Relaxed structures from a DFT study of Ru(PF3)2 adsorbed on Ru(0001)

They can include metastable forms and reference structures, such as a clean host or a free molecule. Learned potentials proposed many of the starting structures, and made any amorphous part.

A slab (F6P2Ru65), relaxed in rev-vdW-DF2 with the first 32 atoms held:
73
Lattice="10.8425 0 0 -5.4212 9.3898 0 0 0 25" pbc="T T F"
Ru 0 1.565 6
Ru 2.711 1.565 6
Ru 5.421 1.565 6
Ru 8.132 1.565 6
Ru -1.355 3.912 6
Ru 1.355 3.912 6
Ru 4.066 3.912 6
Ru 6.777 3.912 6
Ru -2.711 6.26 6
Ru 0 6.26 6
Ru 2.711 6.26 6
Ru 5.421 6.26 6
Ru -4.066 8.607 6
Ru -1.355 8.607 6
Ru 1.355 8.607 6
Ru 4.066 8.607 6
Ru 1.355 0.783 8.138
Ru 4.066 0.783 8.138
Ru 6.777 0.783 8.138
Ru 9.487 0.783 8.138
Ru 0 3.13 8.138
Ru 2.711 3.13 8.138
Ru 5.421 3.13 8.138
Ru 8.132 3.13 8.138
Ru -1.355 5.477 8.138
Ru 1.355 5.477 8.138
Ru 4.066 5.477 8.138
Ru 6.777 5.477 8.138
Ru -2.711 7.825 8.138
Ru 0 7.825 8.138
Ru 2.711 7.825 8.138
Ru 5.421 7.825 8.138
Ru 2.717 6.238 10.25
Ru -0.001 1.558 10.271
Ru 2.705 1.562 10.281
Ru 5.416 1.57 10.251
Ru 8.13 1.566 10.265
Ru -1.344 3.906 10.268
Ru 1.355 3.896 10.283
Ru 4.077 3.91 10.264
Ru 6.785 3.914 10.275
Ru -2.7 6.26 10.271
Ru 0.003 6.271 10.271
Ru 5.432 6.258 10.272
Ru -4.06 8.608 10.269
Ru -1.337 8.595 10.275
Ru 1.372 8.609 10.251
Ru 4.069 8.596 10.268
Ru 1.377 0.774 12.331
Ru 4.049 0.791 12.321
Ru 0.013 3.147 12.335
Ru 2.726 3.138 12.332
Ru 5.432 3.119 12.33
Ru 8.128 3.162 12.336
Ru 1.359 5.447 12.32
Ru -1.34 5.493 12.33
Ru 4.062 5.486 12.329
Ru 6.79 5.483 12.326
Ru -2.685 7.827 12.329
Ru 5.446 7.804 12.335
Ru 6.723 0.935 12.354
Ru 2.814 7.697 12.352
Ru 0.001 7.824 12.383
Ru 9.49 0.785 12.56
Ru 1.852 8.885 14.2
P 9.885 1.006 14.681
F 0.308 0.376 15.396
F -0.901 2.413 15.407
F -0.012 6.383 15.439
P 0.255 7.94 15.395
F -1.237 8.455 15.454
F 8.815 0.364 15.779
F 0.556 8.105 16.95

A slab (F6P2Ru65), relaxed in rev-vdW-DF2 with the first 32 atoms held:
73
Lattice="10.8425 0 0 -5.4212 9.3898 0 0 0 25" pbc="T T F"
Ru 0 1.565 6
Ru 2.711 1.565 6
Ru 5.421 1.565 6
Ru 8.132 1.565 6
Ru -1.355 3.912 6
Ru 1.355 3.912 6
Ru 4.066 3.912 6
Ru 6.777 3.912 6
Ru -2.711 6.26 6
Ru 0 6.26 6
Ru 2.711 6.26 6
Ru 5.421 6.26 6
Ru -4.066 8.607 6
Ru -1.355 8.607 6
Ru 1.355 8.607 6
Ru 4.066 8.607 6
Ru 1.355 0.783 8.138
Ru 4.066 0.783 8.138
Ru 6.777 0.783 8.138
Ru 9.487 0.783 8.138
Ru 0 3.13 8.138
Ru 2.711 3.13 8.138
Ru 5.421 3.13 8.138
Ru 8.132 3.13 8.138
Ru -1.355 5.477 8.138
Ru 1.355 5.477 8.138
Ru 4.066 5.477 8.138
Ru 6.777 5.477 8.138
Ru -2.711 7.825 8.138
Ru 0 7.825 8.138
Ru 2.711 7.825 8.138
Ru 5.421 7.825 8.138
Ru 0.012 1.566 10.283
Ru 2.714 1.562 10.28
Ru 5.422 1.562 10.264
Ru 8.139 1.56 10.265
Ru -1.348 3.909 10.262
Ru 1.359 3.903 10.285
Ru 4.073 3.909 10.268
Ru 6.781 3.907 10.268
Ru -2.703 6.258 10.268
Ru 0.01 6.253 10.257
Ru 2.716 6.253 10.268
Ru 5.426 6.258 10.265
Ru -4.058 8.604 10.266
Ru -1.352 8.61 10.262
Ru 1.362 8.603 10.283
Ru 4.072 8.606 10.264
Ru 1.364 0.772 12.332
Ru 4.069 0.783 12.341
Ru 9.495 0.79 12.343
Ru -0.005 3.133 12.333
Ru 2.72 3.13 12.334
Ru 5.428 3.122 12.338
Ru 8.127 3.135 12.33
Ru -1.352 5.482 12.328
Ru 1.358 5.468 12.34
Ru 4.069 5.481 12.334
Ru 6.782 5.477 12.324
Ru -2.699 7.826 12.333
Ru 5.417 7.818 12.327
Ru 6.78 0.912 12.367
Ru -0.118 7.758 12.358
Ru 2.815 7.758 12.374
Ru 1.502 8.618 14.236
F 9.627 0.888 15.283
F 0.71 5.74 15.623
P 0.44 7.295 15.697
P 3.019 9.295 15.693
F -1.137 7.264 15.764
F 3.916 8.211 16.414
F 7.976 0.694 16.981
F 0.689 7.47 17.25

A slab (F6P2Ru65), relaxed in rev-vdW-DF2 with the first 32 atoms held:
73
Lattice="10.8425 0 0 -5.4212 9.3898 0 0 0 25" pbc="T T F"
Ru 0 1.565 6
Ru 2.711 1.565 6
Ru 5.421 1.565 6
Ru 8.132 1.565 6
Ru -1.355 3.912 6
Ru 1.355 3.912 6
Ru 4.066 3.912 6
Ru 6.777 3.912 6
Ru -2.711 6.26 6
Ru 0 6.26 6
Ru 2.711 6.26 6
Ru 5.421 6.26 6
Ru -4.066 8.607 6
Ru -1.355 8.607 6
Ru 1.355 8.607 6
Ru 4.066 8.607 6
Ru 1.355 0.783 8.138
Ru 4.066 0.783 8.138
Ru 6.777 0.783 8.138
Ru 9.487 0.783 8.138
Ru 0 3.13 8.138
Ru 2.711 3.13 8.138
Ru 5.421 3.13 8.138
Ru 8.132 3.13 8.138
Ru -1.355 5.477 8.138
Ru 1.355 5.477 8.138
Ru 4.066 5.477 8.138
Ru 6.777 5.477 8.138
Ru -2.711 7.825 8.138
Ru 0 7.825 8.138
Ru 2.711 7.825 8.138
Ru 5.421 7.825 8.138
Ru 5.411 1.563 10.246
Ru 2.709 6.241 10.246
Ru 0.006 1.561 10.283
Ru 2.713 1.563 10.279
Ru 8.137 1.567 10.264
Ru -1.343 3.913 10.274
Ru 1.358 3.901 10.279
Ru 4.081 3.914 10.268
Ru 6.78 3.91 10.266
Ru -2.695 6.261 10.264
Ru 0.008 6.266 10.267
Ru 5.425 6.255 10.265
Ru -4.054 8.607 10.275
Ru -1.34 8.604 10.269
Ru 1.365 8.605 10.266
Ru 4.071 8.601 10.268
Ru 1.366 0.786 12.329
Ru 4.044 0.801 12.331
Ru 0.009 3.131 12.332
Ru 2.725 3.138 12.327
Ru 5.435 3.108 12.329
Ru 8.133 3.169 12.325
Ru 1.364 5.442 12.328
Ru -1.365 5.459 12.334
Ru 4.054 5.499 12.327
Ru 6.785 5.48 12.325
Ru -2.727 7.821 12.332
Ru 5.448 7.808 12.324
Ru 9.445 0.756 12.375
Ru 6.789 0.914 12.354
Ru 2.828 7.765 12.355
Ru -0.021 7.81 12.542
Ru 1.968 8.973 14.267
P -0.522 7.505 14.637
F -0.443 6.088 15.344
F -1.901 7.962 15.279
P 8.971 0.509 15.479
F 9.256 2.066 15.491
F 5.047 9.387 15.5
F 0.373 8.251 15.828
F 8.713 0.364 17.042

A slab (F6P2Ru65), relaxed in rev-vdW-DF2 with the first 32 atoms held:
73
Lattice="10.8425 0 0 -5.4212 9.3898 0 0 0 25" pbc="T T F"
Ru 0 1.565 6
Ru 2.711 1.565 6
Ru 5.421 1.565 6
Ru 8.132 1.565 6
Ru -1.355 3.912 6
Ru 1.355 3.912 6
Ru 4.066 3.912 6
Ru 6.777 3.912 6
Ru -2.711 6.26 6
Ru 0 6.26 6
Ru 2.711 6.26 6
Ru 5.421 6.26 6
Ru -4.066 8.607 6
Ru -1.355 8.607 6
Ru 1.355 8.607 6
Ru 4.066 8.607 6
Ru 1.355 0.783 8.138
Ru 4.066 0.783 8.138
Ru 6.777 0.783 8.138
Ru 9.487 0.783 8.138
Ru 0 3.13 8.138
Ru 2.711 3.13 8.138
Ru 5.421 3.13 8.138
Ru 8.132 3.13 8.138
Ru -1.355 5.477 8.138
Ru 1.355 5.477 8.138
Ru 4.066 5.477 8.138
Ru 6.777 5.477 8.138
Ru -2.711 7.825 8.138
Ru 0 7.825 8.138
Ru 2.711 7.825 8.138
Ru 5.421 7.825 8.138
Ru 5.412 1.562 10.246
Ru 2.709 6.24 10.246
Ru 0.006 1.562 10.283
Ru 2.713 1.563 10.279
Ru 8.137 1.566 10.266
Ru -1.343 3.912 10.275
Ru 1.358 3.901 10.28
Ru 4.082 3.914 10.268
Ru 6.78 3.91 10.265
Ru -2.696 6.262 10.264
Ru 0.009 6.266 10.267
Ru 5.425 6.255 10.265
Ru -4.053 8.607 10.273
Ru -1.34 8.603 10.268
Ru 1.365 8.605 10.266
Ru 4.072 8.601 10.267
Ru 1.367 0.785 12.328
Ru 4.044 0.8 12.33
Ru 0.01 3.13 12.333
Ru 2.725 3.139 12.327
Ru 5.436 3.107 12.329
Ru 8.131 3.168 12.325
Ru 1.365 5.441 12.329
Ru -1.365 5.459 12.333
Ru 4.054 5.498 12.327
Ru 6.784 5.48 12.325
Ru -2.726 7.819 12.333
Ru 5.451 7.809 12.323
Ru 9.445 0.756 12.375
Ru 6.79 0.915 12.357
Ru 2.827 7.764 12.352
Ru -0.02 7.81 12.543
Ru 1.98 8.957 14.267
P -0.535 7.522 14.637
F -0.751 6.091 15.289
F -1.77 8.235 15.329
P 9.003 0.459 15.48
F 9.315 2.01 15.505
F 5.07 9.31 15.486
F 0.524 8 15.832
F 8.751 0.304 17.042

A slab (F6P2Ru65), relaxed in rev-vdW-DF2 with the first 32 atoms held:
73
Lattice="10.8425 0 0 -5.4212 9.3898 0 0 0 25" pbc="T T F"
Ru 0 1.565 6
Ru 2.711 1.565 6
Ru 5.421 1.565 6
Ru 8.132 1.565 6
Ru -1.355 3.912 6
Ru 1.355 3.912 6
Ru 4.066 3.912 6
Ru 6.777 3.912 6
Ru -2.711 6.26 6
Ru 0 6.26 6
Ru 2.711 6.26 6
Ru 5.421 6.26 6
Ru -4.066 8.607 6
Ru -1.355 8.607 6
Ru 1.355 8.607 6
Ru 4.066 8.607 6
Ru 1.355 0.783 8.138
Ru 4.066 0.783 8.138
Ru 6.777 0.783 8.138
Ru 9.487 0.783 8.138
Ru 0 3.13 8.138
Ru 2.711 3.13 8.138
Ru 5.421 3.13 8.138
Ru 8.132 3.13 8.138
Ru -1.355 5.477 8.138
Ru 1.355 5.477 8.138
Ru 4.066 5.477 8.138
Ru 6.777 5.477 8.138
Ru -2.711 7.825 8.138
Ru 0 7.825 8.138
Ru 2.711 7.825 8.138
Ru 5.421 7.825 8.138
Ru 0.007 1.562 10.268
Ru 2.715 1.56 10.269
Ru 5.429 1.562 10.262
Ru 8.135 1.555 10.285
Ru -1.349 3.905 10.268
Ru 1.36 3.91 10.265
Ru 4.074 3.911 10.268
Ru 6.786 3.906 10.258
Ru -2.704 6.255 10.283
Ru 0.007 6.259 10.264
Ru 2.718 6.256 10.266
Ru 5.425 6.262 10.263
Ru -4.065 8.604 10.263
Ru -1.349 8.601 10.265
Ru 1.367 8.608 10.283
Ru 4.07 8.605 10.279
Ru 1.363 0.772 12.337
Ru 4.061 0.787 12.33
Ru 6.772 0.784 12.332
Ru 9.497 0.782 12.333
Ru 0.004 3.134 12.334
Ru 2.716 3.129 12.324
Ru 5.424 3.134 12.328
Ru 8.135 3.119 12.34
Ru 1.351 5.471 12.327
Ru 4.078 5.478 12.333
Ru 0.007 7.833 12.343
Ru 2.72 7.815 12.332
Ru 5.423 7.825 12.341
Ru -1.252 5.411 12.374
Ru 6.66 5.413 12.36
Ru -2.707 7.954 12.367
Ru -2.552 6.252 14.244
F 0.12 7.966 15.292
F 7.756 3.292 15.566
F 5.779 4.633 15.738
P 7.346 4.817 15.671
P -1.022 6.927 15.688
F -0.07 5.845 16.34
F -1.478 7.644 17.021
F 7.578 4.98 17.228
